Relaxed point defects in V2Tc (I4/mmm)

Each is one defect in a periodic cell, named by the atoms that it adds and removes. Nearby atoms may have rearranged, and its site needn't be the most stable one. Unless it was free, the lattice is the bulk crystal's, which may come from another functional.

One V vacancy (Tc19V37), relaxed in r2SCAN:
56
Lattice="2.9888 -8.9663 0 0 -2.9888 9.009 -7.4719 -4.4831 -4.5045" pbc="T T T"
V -3.016 -11.983 -2.989
V -5.978 -8.966 -3.016
V -6.006 -5.949 -2.987
V -1.502 -10.47 -1.498
V -4.48 -10.447 -1.476
V -4.493 -7.462 -1.493
V -1.491 -7.472 -1.489
V -4.462 -4.48 -1.467
V -1.491 -4.485 -1.487
Tc -3.001 -11.967 -0.014
Tc -5.975 -8.968 0.001
Tc -2.987 -8.965 -0.006
Tc 0.007 -8.968 0.007
Tc -5.985 -5.971 -0.008
Tc -2.985 -5.978 -0.003
Tc 0.002 -5.977 -0.002
Tc -2.986 -2.987 -0.002
Tc -0.001 -2.977 0.013
V -4.482 -13.451 1.445
V -4.479 -10.471 1.48
V -1.493 -10.466 1.473
V 1.526 -10.424 1.517
V -4.492 -7.463 1.479
V -1.488 -7.473 1.488
V 1.52 -7.499 1.511
V -4.492 -4.48 1.48
V -1.494 -4.473 1.49
V -2.997 -11.956 3.009
V 0.003 -11.947 3.011
V -5.976 -8.971 3.021
V -2.994 -8.968 3.013
V -0.019 -8.966 3.037
V -5.977 -5.972 3.019
V -2.993 -5.977 3.014
V 0.008 -5.988 3.01
V -0.003 -3.002 3.043
Tc -4.483 -13.458 4.501
Tc -1.495 -13.449 4.499
Tc -4.486 -10.462 4.501
Tc -1.498 -10.46 4.499
Tc 1.501 -10.458 4.493
Tc -4.494 -7.472 4.516
Tc -1.499 -7.471 4.502
Tc 1.501 -7.485 4.491
Tc -1.491 -4.487 4.503
V -2.989 -11.965 5.988
V 0.01 -11.945 5.981
V -2.999 -8.966 5.992
V 0.008 -8.967 5.983
V -2.999 -5.974 5.99
V 0.009 -5.987 5.985
V -0.001 -2.978 5.989
V 1.494 -10.459 7.52
V 1.496 -7.473 7.519
V -1.494 -4.486 7.527
Tc -0.001 -2.987 9.004

One Tc vacancy (Tc18V38), relaxed in r2SCAN:
56
Lattice="2.9888 -8.9663 0 0 -2.9888 9.009 -7.4719 -4.4831 -4.5045" pbc="T T T"
V -3.028 -12 -3.051
V -6.016 -5.941 -3.05
V -5.974 -8.966 -3.01
V -4.479 -10.476 -1.496
V -1.486 -10.465 -1.49
V -4.481 -7.475 -1.489
V -1.486 -7.468 -1.492
V -4.495 -4.484 -1.495
V -1.502 -4.472 -1.491
V -4.483 -13.449 -1.446
Tc -2.985 -11.955 0
Tc -5.972 -8.97 -0.002
Tc -2.979 -8.967 0
Tc 0.01 -8.96 0.001
Tc -5.971 -5.978 0
Tc -2.988 -5.975 0
Tc 0.008 -5.973 0
Tc -2.981 -2.978 -0.001
Tc 0 -2.98 0
V -4.482 -13.462 1.498
V -4.481 -10.464 1.489
V -1.482 -10.462 1.493
V 1.537 -10.415 1.453
V -4.492 -7.474 1.496
V -1.489 -7.465 1.492
V 1.536 -7.507 1.455
V -4.482 -4.485 1.487
V -1.497 -4.472 1.49
V -2.987 -11.966 3.015
V -0.001 -11.954 3.018
V -2.995 -8.973 3.012
V 0.009 -8.964 3.009
V -6.019 -8.932 3.049
V -3.001 -5.976 3.012
V -0.002 -5.975 3.015
V -0.001 -2.976 3.006
V -6.02 -6.024 3.052
Tc -4.483 -13.458 4.504
Tc -1.503 -13.46 4.505
Tc -4.491 -10.465 4.505
Tc -1.495 -10.463 4.505
Tc 1.488 -10.46 4.504
Tc -4.493 -7.478 4.504
Tc -1.504 -7.471 4.505
Tc 1.489 -7.469 4.506
Tc -1.499 -4.484 4.504
V -2.981 -11.966 5.996
V 0.012 -11.954 6
V -2.997 -8.971 5.996
V -0.002 -8.963 5.993
V -2.997 -5.973 5.994
V -0.004 -5.962 6
V 0 -2.989 5.951
V 1.491 -7.472 7.515
V 1.533 -10.497 7.555
V -1.456 -4.438 7.555
